Relaxed surfaces of V3Ti2C5 (R-3m)

Miller indices refer to the conventional cell with roughly a = 3.0 Å, c = 36.4 Å. A slab's termination, or an adsorbate's site, needn't be the most stable one. Unless it was free, the lattice is the bulk crystal's, which may come from another functional.

A (1 0 -1 10) slab (25 C, 10 Ti and 15 V atoms), relaxed in r2SCAN:
50
Lattice="2.9773 0 0 0 14.9088 0 0 0 23.2104" pbc="T T F"
C 0 3.061 7.338
Ti 1.489 1.501 7.439
C 0 5.973 7.383
C 0 8.874 7.371
Ti 1.489 10.397 7.448
C 0 11.963 7.355
C 0 14.86 7.36
V 1.489 4.52 7.546
V 1.489 7.417 7.578
V 1.489 13.413 7.55
V 0 0.029 9.549
C 1.489 1.459 9.489
Ti 0 2.955 9.544
C 1.489 4.521 9.45
V 0 6.027 9.54
C 1.489 7.45 9.496
V 0 8.895 9.543
C 1.489 10.361 9.51
C 1.489 13.428 9.456
Ti 0 11.869 9.551
C 0 0.015 11.575
V 1.489 1.486 11.605
C 0 2.958 11.636
Ti 1.489 4.48 11.601
C 0 6.016 11.576
V 1.489 7.496 11.553
C 0 8.941 11.605
C 0 11.866 11.634
Ti 1.489 13.402 11.609
V 1.489 10.386 11.657
Ti 0 0.017 13.667
C 1.489 1.514 13.722
V 0 2.944 13.661
Ti 0 6.013 13.66
C 1.489 7.521 13.7
V 0 8.986 13.668
C 1.489 10.431 13.715
V 0 11.854 13.67
C 1.489 4.453 13.754
C 1.489 13.361 13.76
V 1.489 10.465 15.633
V 1.489 4.469 15.66
V 1.489 13.362 15.664
Ti 1.489 1.472 15.771
Ti 1.489 7.485 15.763
C 0 9.008 15.839
C 0 11.909 15.827
C 0 3.022 15.85
C 0 5.919 15.855
C 0 14.82 15.873
